Relaxed structures from a DFT study of interstitial H near the interface of SiO2 on Si(001) under 1.5% biaxial tension

They can include metastable forms and reference structures, such as a clean host or a free molecule. Learned potentials proposed many of the starting structures, and made any amorphous part.

A periodic cell (H7O69Si133, charge +1), relaxed in r2SCAN:
209
Lattice="11.0519 0 0 0 11.0519 0 0.5807 0.1501 29.684" pbc="T T T"
O 2.855 8.312 0.158
O 8.451 2.739 0.253
Si 1.695 7.211 0.604
Si 3.981 9.444 0.625
Si 1.314 1.275 0.705
Si 4.455 4.176 0.65
Si 9.291 9.242 0.716
Si 7.357 1.601 0.76
Si 9.572 3.813 0.837
Si 7.584 7.497 0.751
Si 2.87 5.505 1.846
Si 8.45 5.597 1.941
Si 0.093 8.328 1.943
Si 5.671 8.328 1.91
Si 2.869 0.017 1.961
Si 5.761 2.813 2.038
Si 0.057 2.643 2.146
Si 8.424 11.008 2.055
Si 4.299 6.87 3.237
Si 4.295 1.398 3.293
Si 1.513 4.14 3.284
Si 9.864 6.885 3.336
Si 1.474 9.7 3.321
Si 7.087 4.226 3.365
Si 6.953 9.708 3.362
Si 9.781 1.278 3.473
Si 2.904 2.773 4.642
Si 2.901 8.273 4.594
Si 8.409 8.286 4.636
Si 5.624 0.034 4.71
Si 8.425 2.773 4.702
Si 0.169 5.508 4.683
Si 5.648 5.547 4.68
Si 0.144 11.006 4.768
Si 1.528 1.39 6.026
Si 7.027 1.407 6.04
Si 4.277 4.149 6.014
Si 9.831 4.132 6.031
Si 1.547 6.906 6.002
Si 7.041 6.923 6.018
Si 9.778 9.632 6.048
Si 4.247 9.66 5.999
Si 8.429 5.519 7.347
Si 0.147 2.754 7.385
Si 5.653 2.778 7.373
Si 2.908 5.532 7.371
Si 5.649 8.305 7.358
Si 11.189 8.26 7.356
Si 2.887 11.044 7.36
Si 8.413 11.056 7.373
Si 4.271 1.383 8.692
Si 9.802 1.376 8.733
Si 1.532 4.137 8.717
Si 7.052 4.151 8.711
Si 4.288 6.918 8.727
Si 9.818 6.88 8.701
Si 1.5 9.66 8.702
Si 7.019 9.687 8.718
Si 8.417 8.268 10.011
Si 2.923 2.759 10.058
Si 8.417 2.771 10.077
Si 5.684 5.53 10.061
Si 11.195 5.502 10.053
Si 2.886 8.302 10.065
Si 11.187 11.032 10.063
Si 5.63 11.081 10.056
Si 1.548 1.365 11.387
Si 6.987 1.414 11.415
Si 4.314 4.145 11.411
Si 9.821 4.145 11.424
Si 1.526 6.875 11.397
Si 7.067 6.906 11.407
Si 9.777 9.629 11.365
Si 4.253 9.713 11.415
Si 11.23 2.737 12.708
Si 11.136 8.213 12.701
Si 5.662 8.314 12.69
Si 8.346 11.003 12.655
Si 5.655 2.815 12.845
Si 2.953 5.522 12.752
Si 8.45 5.538 12.789
Si 2.889 11.08 12.817
Si 9.764 1.315 13.894
Si 1.455 9.575 13.999
Si 1.571 4.119 14.067
Si 4.339 6.962 14.081
Si 6.995 9.663 14.076
Si 4.277 1.43 14.223
Si 7.093 4.202 14.198
Si 9.814 6.896 14.184
Si 11.057 10.928 15.231
Si 8.55 2.705 15.345
Si 11.261 5.461 15.438
Si 2.86 8.286 15.374
Si 5.884 5.822 15.537
Si 8.4 8.348 15.462
Si 5.672 11.05 15.486
Si 3.068 3.004 15.578
O 1.074 0.931 15.911
Si 10.279 3.686 16.63
Si 4.197 4.745 16.621
Si 7.391 1.158 16.673
Si 1.781 6.672 16.726
Si 4.082 9.766 16.706
Si 9.531 9.937 16.734
Si 0.846 2.042 17.068
O 2.372 2.649 17.087
Si 7.022 7.293 17.06
O 3.02 5.694 17.265
O 8.463 11.097 17.26
H 3.182 10.704 17.437
O 6.777 2.101 17.896
H 9.853 4.055 17.999
O 1.035 7.314 18.026
O 10.117 9.14 18.05
O 4.906 4.054 18.139
Si 5.481 8.689 18.189
O 0.36 1.212 18.369
O 7.577 4.593 18.579
Si 6.47 3.445 18.691
O 9.662 6.571 18.741
H 4.209 3.816 18.796
Si 10.734 7.81 18.76
Si 8.081 6.158 18.902
O 6.094 9.981 19.024
O 4.915 7.649 19.34
Si 11.176 1.223 19.965
O 6.051 3.105 20.182
O 9.583 1.21 20.327
O 11.156 8.257 20.255
O 0.858 2.57 20.47
O 7.819 6.327 20.503
Si 5.822 10.543 20.524
O 4.836 0.781 20.593
O 3.48 3.034 20.575
O 0.748 10.895 20.562
Si 4.884 2.337 21.02
Si 4.708 7.798 20.951
O 1.792 4.991 21.108
O 7.241 11.052 21.083
Si 11.114 9.568 21.212
Si 2.009 3.373 21.265
O 3.177 7.367 21.26
O 5.093 9.336 21.342
Si 8.787 0.28 21.416
O 9.549 9.906 21.489
O 5.663 6.806 21.786
Si 7.139 6.179 21.98
Si 2.455 6.146 22.053
O 7.067 4.619 22.442
O 5.293 2.589 22.551
O 0.82 9.242 22.591
O 8.857 1.044 22.822
O 1.937 2.81 22.765
O 3.604 5.34 22.857
O 1.394 6.741 23.106
O 7.9 7.029 23.124
Si 6.299 3.551 23.408
H 2.27 3.308 23.522
Si 0.717 8.083 23.717
O 10.232 7.757 24.015
O 7.289 2.579 24.233
Si 8.213 1.241 24.285
O 5.409 4.405 24.448
Si 4.01 5.205 24.409
Si 8.768 7.305 24.471
O 7.349 10.954 24.66
O 2.795 4.311 25.021
O 4.159 6.668 25.057
O 1.435 8.569 25.064
O 9.46 1.502 25.278
O 8.867 5.904 25.294
O 8.149 8.514 25.376
O 5.619 8.899 25.442
H 2.878 10.614 25.456
Si 7.042 9.681 25.645
O 0.805 2.745 25.855
Si 4.697 7.748 26.148
Si 2.239 9.484 26.139
Si 2.084 3.63 26.315
Si 10.371 2.277 26.368
O 9.578 3.662 26.723
Si 9.144 5.235 26.749
O 3.403 8.511 26.77
O 3.21 2.7 27.005
O 5.432 4.179 27.134
O 7.028 10.343 27.131
O 5.559 6.875 27.224
O 1.205 10.081 27.244
O 1.655 4.838 27.285
O 10.357 6.087 27.441
O 10.623 1.181 27.547
O 5.436 1.461 27.456
O 7.757 5.366 27.568
Si 4.659 2.861 27.711
Si 6.165 5.476 27.807
Si 6.242 0.243 28.188
Si 11.271 10.901 28.243
Si 0.616 5.585 28.27
O 10.142 9.881 28.826
O 1.439 6.786 28.979
H 7.872 7.405 29.002
O 5.199 10.346 28.992
O 7.324 0.957 29.15
O 4.474 3.177 29.291
O 11.12 4.489 29.314
H 2.428 2.333 29.369
O 5.882 5.405 29.407
O 1.018 0.3 29.572

A periodic cell (H7O69Si133, charge +1), relaxed in r2SCAN:
209
Lattice="11.0519 0 0 0 11.0519 0 0.5807 0.1501 29.684" pbc="T T T"
O 2.856 8.32 0.155
O 8.452 2.745 0.254
Si 4.461 4.182 0.645
Si 1.695 7.219 0.602
Si 3.982 9.451 0.623
Si 1.317 1.284 0.704
Si 9.295 9.248 0.717
Si 7.36 1.605 0.761
Si 9.57 3.821 0.839
Si 7.586 7.504 0.752
Si 2.873 5.512 1.84
Si 8.451 5.605 1.943
Si 0.097 8.335 1.945
Si 5.673 8.336 1.909
Si 2.871 0.025 1.96
Si 5.764 2.82 2.038
Si 0.058 2.652 2.146
Si 8.428 11.015 2.056
Si 4.3 6.878 3.234
Si 4.298 1.406 3.292
Si 1.516 4.149 3.282
Si 9.867 6.892 3.337
Si 1.477 9.708 3.321
Si 7.089 4.233 3.366
Si 6.955 9.716 3.362
Si 9.783 1.286 3.473
Si 2.906 2.782 4.64
Si 2.903 8.281 4.594
Si 8.411 8.294 4.636
Si 5.627 0.043 4.71
Si 8.427 2.782 4.703
Si 0.172 5.517 4.684
Si 5.649 5.557 4.677
Si 0.147 11.015 4.767
Si 1.53 1.399 6.024
Si 7.029 1.416 6.042
Si 9.833 4.14 6.032
Si 4.279 4.16 6.011
Si 1.549 6.916 6.003
Si 7.042 6.931 6.016
Si 9.781 9.642 6.045
Si 4.249 9.669 5.999
Si 8.43 5.528 7.347
Si 0.15 2.761 7.385
Si 5.654 2.792 7.372
Si 2.912 5.54 7.37
Si 5.651 8.313 7.357
Si 11.19 8.272 7.356
Si 2.889 11.055 7.359
Si 8.417 11.065 7.373
Si 4.271 1.399 8.689
Si 9.806 1.384 8.734
Si 1.535 4.144 8.715
Si 7.053 4.16 8.714
Si 4.291 6.926 8.727
Si 9.817 6.891 8.698
Si 1.502 9.674 8.703
Si 7.022 9.695 8.716
Si 11.196 5.51 10.044
Si 8.417 8.277 10.014
Si 5.635 11.098 10.044
Si 2.924 2.77 10.062
Si 8.42 2.777 10.078
Si 5.685 5.54 10.066
Si 2.889 8.313 10.06
Si 11.191 11.045 10.072
Si 1.55 1.38 11.402
Si 6.988 1.42 11.416
Si 4.316 4.153 11.417
Si 9.825 4.155 11.417
Si 1.527 6.88 11.385
Si 7.069 6.917 11.415
Si 9.777 9.639 11.368
Si 4.257 9.735 11.396
Si 11.229 2.762 12.72
Si 2.951 5.539 12.747
Si 11.138 8.211 12.692
Si 5.661 8.35 12.676
Si 8.348 11.012 12.663
Si 5.658 2.817 12.848
Si 8.45 5.53 12.789
Si 2.907 11.09 12.818
Si 9.752 1.343 13.901
Si 1.455 9.582 13.978
Si 1.592 4.131 14.083
Si 4.342 6.991 14.051
Si 6.992 9.676 14.088
Si 4.282 1.439 14.238
Si 7.086 4.21 14.204
Si 9.81 6.901 14.176
Si 11.054 10.931 15.195
Si 8.525 2.702 15.378
Si 11.232 5.452 15.45
Si 2.873 8.32 15.369
Si 5.842 5.834 15.484
Si 8.377 8.317 15.46
Si 5.694 11.077 15.513
Si 3.089 3.019 15.596
O 1.068 0.889 15.932
Si 10.277 3.661 16.645
Si 1.871 6.591 16.629
Si 4.297 4.674 16.689
Si 4.11 9.775 16.715
Si 9.549 9.901 16.672
Si 7.421 1.143 16.765
Si 0.849 2.019 17.071
O 2.359 2.635 17.073
Si 7.019 7.229 17.056
O 3.066 5.669 17.263
O 8.506 11.042 17.27
H 3.206 10.684 17.478
O 5.107 4.027 17.947
O 10.259 9.06 17.931
O 6.897 2.024 18.042
H 9.882 4.047 18.016
O 1.158 7.178 18.212
Si 5.502 8.659 18.175
O 11.409 1.207 18.383
Si 6.42 3.436 18.681
O 7.648 4.519 18.686
O 9.673 6.542 18.754
Si 10.681 7.794 18.812
Si 8.068 6.086 18.922
H 1.812 7.112 18.936
O 6.117 9.931 19.034
O 4.858 7.633 19.302
Si 11.127 1.221 19.971
O 5.946 3.141 20.18
O 9.529 1.143 20.299
O 11.177 8.266 20.261
O 0.739 2.581 20.512
O 7.829 6.372 20.512
Si 5.795 10.518 20.521
O 4.837 0.764 20.566
O 0.728 10.901 20.578
O 3.352 2.898 20.788
Si 4.674 7.769 20.916
Si 4.836 2.324 21.023
O 1.747 4.982 21.101
O 7.212 10.972 21.131
O 3.13 7.313 21.188
Si 11.112 9.583 21.246
Si 1.893 3.352 21.34
O 5.027 9.31 21.312
Si 8.755 0.239 21.42
O 9.54 9.868 21.498
O 5.631 6.785 21.754
Si 7.114 6.175 21.972
Si 2.435 6.111 22.051
O 7.059 4.614 22.423
O 5.326 2.531 22.552
O 0.831 9.235 22.604
O 8.863 1.016 22.815
O 3.59 5.321 22.849
O 1.632 2.922 22.866
O 1.399 6.738 23.109
O 7.845 7.03 23.135
Si 6.305 3.526 23.385
H 2.08 3.363 23.598
Si 0.7 8.065 23.724
O 10.207 7.738 23.963
O 7.321 2.59 24.224
Si 8.226 1.241 24.28
O 5.409 4.38 24.427
Si 4.018 5.19 24.399
Si 8.747 7.3 24.46
O 7.356 10.961 24.669
O 2.799 4.323 25.038
O 4.185 6.661 25.031
O 1.384 8.541 25.091
O 9.482 1.498 25.266
O 8.865 5.904 25.287
O 8.157 8.517 25.373
O 5.626 8.902 25.439
H 2.852 10.582 25.416
Si 7.049 9.684 25.645
O 0.816 2.752 25.873
Si 4.704 7.743 26.131
Si 2.225 9.466 26.133
Si 2.096 3.634 26.331
Si 10.378 2.277 26.364
O 9.577 3.659 26.716
Si 9.148 5.233 26.74
O 3.399 8.495 26.746
O 3.223 2.697 27.009
O 5.444 4.179 27.128
O 7.036 10.337 27.135
O 5.562 6.874 27.214
O 1.217 10.082 27.25
O 1.674 4.838 27.308
O 10.368 6.084 27.423
O 10.624 1.179 27.544
O 5.451 1.462 27.452
O 7.766 5.372 27.567
Si 4.674 2.861 27.708
Si 6.173 5.479 27.8
Si 6.25 0.242 28.187
Si 11.277 10.904 28.244
Si 0.619 5.592 28.27
O 10.149 9.883 28.828
O 1.433 6.8 28.979
H 7.877 7.412 29.002
O 5.2 10.351 28.99
O 7.33 0.956 29.153
O 4.489 3.177 29.288
O 11.114 4.502 29.316
H 2.436 2.344 29.372
O 5.887 5.411 29.401
O 1.022 0.31 29.571

A periodic cell (H7O69Si133, charge +1), relaxed in r2SCAN:
209
Lattice="11.0519 0 0 0 11.0519 0 0.5807 0.1501 29.684" pbc="T T T"
O 2.848 8.309 0.158
O 8.441 2.733 0.253
Si 4.449 4.177 0.641
Si 1.688 7.209 0.603
Si 3.976 9.44 0.618
Si 1.308 1.271 0.704
Si 9.286 9.238 0.714
Si 7.348 1.593 0.755
Si 9.561 3.809 0.835
Si 7.578 7.492 0.751
Si 2.863 5.501 1.843
Si 8.44 5.59 1.942
Si 0.086 8.323 1.945
Si 5.663 8.323 1.907
Si 2.863 0.01 1.959
Si 5.751 2.808 2.033
Si 0.047 2.638 2.143
Si 8.416 11.003 2.054
Si 4.29 6.865 3.235
Si 4.287 1.392 3.291
Si 1.504 4.133 3.281
Si 9.855 6.877 3.336
Si 1.468 9.694 3.323
Si 7.076 4.218 3.365
Si 6.945 9.701 3.361
Si 9.773 1.273 3.472
Si 2.89 2.763 4.639
Si 2.892 8.264 4.596
Si 8.399 8.277 4.635
Si 5.614 0.026 4.709
Si 8.414 2.765 4.704
Si 0.158 5.499 4.683
Si 5.636 5.54 4.681
Si 0.135 11.001 4.768
Si 1.517 1.382 6.032
Si 7.016 1.397 6.041
Si 4.26 4.139 6.009
Si 9.819 4.124 6.035
Si 1.535 6.895 6.002
Si 7.03 6.915 6.02
Si 9.77 9.624 6.044
Si 4.239 9.651 6.003
Si 11.185 2.745 7.393
Si 5.634 2.77 7.368
Si 2.893 5.516 7.372
Si 8.415 5.511 7.352
Si 11.175 8.248 7.354
Si 5.639 8.294 7.366
Si 2.876 11.031 7.365
Si 8.403 11.043 7.372
Si 4.26 1.373 8.693
Si 9.786 1.362 8.737
Si 1.515 4.129 8.73
Si 7.028 4.14 8.707
Si 4.277 6.895 8.726
Si 9.802 6.877 8.705
Si 1.491 9.639 8.703
Si 7.016 9.675 8.725
Si 8.405 8.255 10.032
Si 2.91 2.745 10.065
Si 8.382 2.754 10.068
Si 5.67 5.516 10.072
Si 11.173 5.502 10.063
Si 2.874 8.269 10.063
Si 11.173 11.009 10.061
Si 5.628 11.077 10.054
Si 1.532 1.339 11.383
Si 6.968 1.409 11.439
Si 4.297 4.129 11.424
Si 9.763 4.147 11.399
Si 1.512 6.86 11.422
Si 7.048 6.893 11.428
Si 9.769 9.622 11.384
Si 4.267 9.675 11.382
Si 11.169 2.728 12.645
Si 11.133 8.214 12.731
Si 5.649 8.306 12.712
Si 8.334 10.995 12.675
Si 2.942 5.498 12.773
Si 8.409 5.509 12.816
Si 2.904 11.021 12.775
Si 5.639 2.818 12.88
Si 9.733 1.342 13.905
Si 1.505 4.069 14.018
Si 1.496 9.559 14.031
Si 4.317 6.956 14.093
Si 7.009 9.647 14.104
Si 4.322 1.317 14.205
Si 9.808 6.866 14.179
Si 7.045 4.209 14.276
Si 11.13 11.007 15.182
Si 2.547 2.387 15.354
Si 8.512 2.689 15.41
Si 11.248 5.425 15.428
Si 2.859 8.237 15.437
Si 8.454 8.35 15.463
Si 5.795 5.848 15.563
Si 5.715 11.023 15.56
O 1.163 1.205 15.773
Si 10.213 3.735 16.683
Si 1.792 6.55 16.749
Si 4.087 9.755 16.731
Si 9.656 9.925 16.712
Si 7.456 1.11 16.808
O 2.387 2.733 16.989
Si 7.033 7.322 17.054
Si 0.834 2.189 17.168
O 2.938 5.461 17.21
O 8.572 11.036 17.256
Si 4.539 5.123 17.369
H 3.161 10.719 17.4
O 5.141 3.603 17.611
O 10.26 9.095 17.984
H 9.818 4.118 18.051
O 1.046 7.164 18.064
O 7.055 1.931 18.163
Si 5.52 8.757 18.23
O 0.434 1.178 18.346
Si 6.43 3.36 18.6
O 7.554 4.556 18.551
H 4.946 5.799 18.607
O 9.623 6.565 18.733
Si 10.756 7.744 18.758
Si 8.039 6.107 18.884
O 6.161 10.039 19.044
O 4.883 7.806 19.398
Si 11.172 1.221 19.958
O 5.883 3.258 20.1
O 11.161 8.239 20.243
O 9.578 1.194 20.285
O 0.78 2.615 20.423
O 4.84 0.848 20.51
O 7.772 6.328 20.477
Si 5.826 10.622 20.532
O 0.743 10.894 20.55
O 3.343 2.97 20.761
Si 4.827 2.401 20.977
Si 4.703 7.896 21.009
O 1.759 5.053 21.082
O 7.23 11.119 21.132
Si 11.1 9.559 21.19
Si 1.884 3.425 21.302
O 3.179 7.428 21.308
Si 8.793 0.288 21.405
O 5.091 9.438 21.385
O 9.529 9.897 21.433
O 5.669 6.894 21.822
Si 2.45 6.174 22.047
Si 7.125 6.205 21.969
O 7.042 4.651 22.438
O 5.335 2.572 22.499
O 0.789 9.249 22.578
O 8.927 1.025 22.823
O 1.58 2.966 22.813
O 3.588 5.336 22.838
O 1.398 6.757 23.119
O 7.935 7.035 23.098
Si 6.298 3.543 23.374
H 1.999 3.411 23.56
Si 0.717 8.1 23.718
O 10.244 7.763 24.051
O 7.316 2.584 24.189
Si 8.232 1.242 24.264
O 5.385 4.36 24.43
Si 4.003 5.189 24.388
Si 8.77 7.306 24.465
O 7.356 10.959 24.642
O 2.774 4.326 25.02
O 4.177 6.651 25.041
O 1.452 8.615 25.045
O 9.457 1.498 25.287
O 8.854 5.905 25.292
O 8.139 8.513 25.364
O 5.614 8.901 25.424
H 2.908 10.64 25.497
Si 7.038 9.686 25.622
O 0.804 2.746 25.865
Si 4.701 7.741 26.128
Si 2.254 9.497 26.143
Si 2.083 3.634 26.315
Si 10.368 2.276 26.369
O 9.576 3.661 26.726
Si 9.14 5.234 26.743
O 3.406 8.498 26.759
O 3.214 2.703 26.996
O 5.439 4.178 27.13
O 7.019 10.344 27.113
O 5.565 6.877 27.213
O 1.658 4.832 27.301
O 1.213 10.076 27.254
O 10.357 6.086 27.434
O 5.434 1.461 27.456
O 10.624 1.179 27.552
O 7.76 5.367 27.576
Si 4.66 2.863 27.702
Si 6.167 5.479 27.8
Si 6.238 0.237 28.177
Si 11.271 10.897 28.243
Si 0.609 5.584 28.268
O 10.14 9.876 28.827
O 1.428 6.787 28.982
H 7.867 7.4 29.002
O 5.196 10.341 28.987
O 7.321 0.945 29.147
O 4.469 3.178 29.283
O 11.108 4.494 29.319
H 2.427 2.326 29.369
O 5.874 5.409 29.402
O 1.009 0.294 29.579

A periodic cell (H7O69Si133, charge +1), relaxed in r2SCAN:
209
Lattice="11.0519 0 0 0 11.0519 0 0.5807 0.1501 29.684" pbc="T T T"
O 2.848 8.314 0.151
O 8.443 2.74 0.251
Si 4.455 4.175 0.64
Si 1.687 7.213 0.595
Si 3.974 9.444 0.618
Si 1.31 1.276 0.695
Si 7.579 7.497 0.748
Si 9.289 9.241 0.713
Si 7.352 1.599 0.757
Si 9.562 3.815 0.835
Si 2.866 5.505 1.833
Si 8.444 5.599 1.94
Si 0.091 8.329 1.94
Si 5.666 8.331 1.903
Si 2.864 0.02 1.955
Si 5.758 2.815 2.034
Si 0.051 2.643 2.139
Si 8.422 11.009 2.052
Si 4.293 6.872 3.227
Si 4.291 1.401 3.287
Si 1.509 4.142 3.275
Si 9.861 6.887 3.333
Si 1.471 9.703 3.317
Si 7.082 4.229 3.362
Si 6.949 9.71 3.357
Si 9.777 1.281 3.469
Si 2.9 2.778 4.635
Si 2.898 8.276 4.587
Si 8.406 8.29 4.631
Si 5.621 0.039 4.704
Si 8.422 2.777 4.698
Si 0.167 5.511 4.678
Si 5.643 5.553 4.673
Si 0.141 11.01 4.763
Si 1.525 1.395 6.019
Si 7.023 1.412 6.036
Si 9.829 4.136 6.026
Si 4.273 4.156 6.007
Si 1.544 6.911 5.996
Si 7.037 6.928 6.012
Si 9.775 9.638 6.042
Si 4.243 9.664 5.993
Si 8.426 5.525 7.34
Si 11.187 8.266 7.35
Si 0.144 2.758 7.38
Si 5.65 2.788 7.366
Si 2.908 5.538 7.367
Si 5.647 8.311 7.352
Si 2.885 11.051 7.353
Si 8.411 11.062 7.368
Si 4.268 1.394 8.683
Si 9.8 1.381 8.73
Si 1.53 4.142 8.71
Si 7.051 4.157 8.707
Si 4.288 6.926 8.724
Si 9.813 6.887 8.693
Si 1.498 9.669 8.696
Si 7.017 9.693 8.711
Si 11.192 5.508 10.041
Si 8.415 8.276 10.007
Si 5.63 11.096 10.043
Si 2.918 2.766 10.052
Si 8.415 2.776 10.075
Si 5.686 5.54 10.058
Si 2.886 8.315 10.059
Si 11.186 11.038 10.062
Si 1.544 1.373 11.389
Si 6.986 1.418 11.414
Si 4.315 4.149 11.4
Si 9.823 4.151 11.416
Si 1.521 6.884 11.381
Si 7.07 6.918 11.408
Si 9.773 9.637 11.365
Si 4.253 9.737 11.401
Si 11.221 2.741 12.71
Si 2.951 5.535 12.726
Si 11.134 8.215 12.694
Si 5.664 8.35 12.673
Si 8.346 11.01 12.663
Si 5.652 2.82 12.839
Si 8.458 5.54 12.785
Si 2.895 11.098 12.82
Si 9.752 1.329 13.912
Si 1.584 4.125 14.047
Si 4.335 6.986 14.033
Si 1.446 9.589 13.985
Si 6.994 9.674 14.09
Si 4.277 1.452 14.239
Si 7.089 4.209 14.185
Si 9.818 6.903 14.188
Si 11.05 10.926 15.234
Si 2.875 8.309 15.345
Si 8.521 2.709 15.368
Si 11.259 5.426 15.427
Si 5.867 5.859 15.46
Si 8.387 8.332 15.475
Si 5.682 11.077 15.505
Si 3.046 3.032 15.591
O 1.071 0.912 15.93
Si 10.264 3.671 16.64
Si 4.362 4.641 16.637
Si 7.398 1.162 16.747
Si 1.732 6.727 16.671
Si 4.097 9.769 16.699
Si 9.533 9.915 16.733
Si 0.829 2.028 17.081
O 2.331 2.679 17.077
Si 7.028 7.227 17.066
O 8.476 11.074 17.262
O 3.107 5.754 17.384
H 3.187 10.67 17.463
O 6.862 2.044 18.018
O 5.102 4.061 17.956
H 9.87 4.074 18.005
O 1.049 7.309 18.024
O 10.132 9.117 18.043
H 3.452 6.186 18.197
Si 5.477 8.637 18.159
O 11.405 1.203 18.385
Si 6.424 3.448 18.69
O 7.648 4.524 18.686
O 9.675 6.546 18.735
Si 10.73 7.791 18.77
Si 8.101 6.091 18.929
O 6.103 9.889 19.027
O 4.784 7.591 19.263
Si 11.125 1.183 19.978
O 5.932 3.141 20.176
O 9.525 1.109 20.296
O 11.165 8.228 20.259
O 0.737 2.539 20.531
O 7.844 6.359 20.518
Si 5.797 10.485 20.515
O 4.855 0.744 20.556
O 0.727 10.863 20.567
O 3.35 2.863 20.784
Si 4.643 7.739 20.902
Si 4.838 2.301 21.023
O 1.744 4.937 21.11
O 7.218 10.919 21.121
O 3.12 7.292 21.218
Si 11.114 9.534 21.23
O 5.014 9.276 21.286
Si 8.758 0.203 21.422
Si 1.893 3.313 21.353
O 9.55 9.846 21.524
O 5.626 6.753 21.705
Si 7.11 6.16 21.964
Si 2.414 6.083 22.051
O 7.055 4.6 22.42
O 5.334 2.509 22.547
O 0.837 9.201 22.597
O 8.837 1.008 22.804
O 3.58 5.299 22.849
O 1.654 2.874 22.88
O 1.374 6.695 23.116
O 7.811 7.021 23.14
Si 6.303 3.513 23.384
H 2.089 3.336 23.607
Si 0.687 8.036 23.715
O 10.188 7.723 23.953
O 7.317 2.581 24.231
Si 8.219 1.23 24.275
O 5.401 4.364 24.423
Si 4.012 5.177 24.395
Si 8.731 7.289 24.455
O 7.35 10.951 24.67
O 2.795 4.313 25.043
O 4.186 6.649 25.023
O 1.366 8.506 25.089
O 9.481 1.484 25.256
O 8.85 5.891 25.281
O 8.147 8.504 25.374
O 5.616 8.896 25.438
H 2.829 10.556 25.394
Si 7.042 9.673 25.644
O 0.809 2.745 25.873
Si 4.696 7.732 26.125
Si 2.208 9.442 26.119
Si 2.09 3.624 26.332
Si 10.37 2.266 26.356
O 9.566 3.645 26.71
Si 9.139 5.221 26.733
O 3.388 8.481 26.738
O 3.216 2.685 27.011
O 5.435 4.171 27.125
O 7.03 10.326 27.136
O 5.555 6.866 27.21
O 1.206 10.067 27.239
O 1.67 4.827 27.312
O 5.447 1.454 27.447
O 10.36 6.071 27.415
O 10.616 1.168 27.539
O 7.759 5.362 27.565
Si 4.668 2.852 27.704
Si 6.166 5.471 27.795
Si 6.244 0.234 28.183
Si 11.271 10.893 28.233
Si 0.61 5.585 28.265
O 10.143 9.875 28.824
O 1.421 6.795 28.974
H 7.87 7.403 28.998
O 5.191 10.346 28.986
O 7.322 0.947 29.152
O 4.486 3.166 29.286
O 11.105 4.499 29.316
H 2.428 2.341 29.368
O 5.88 5.404 29.397
O 1.02 0.299 29.559
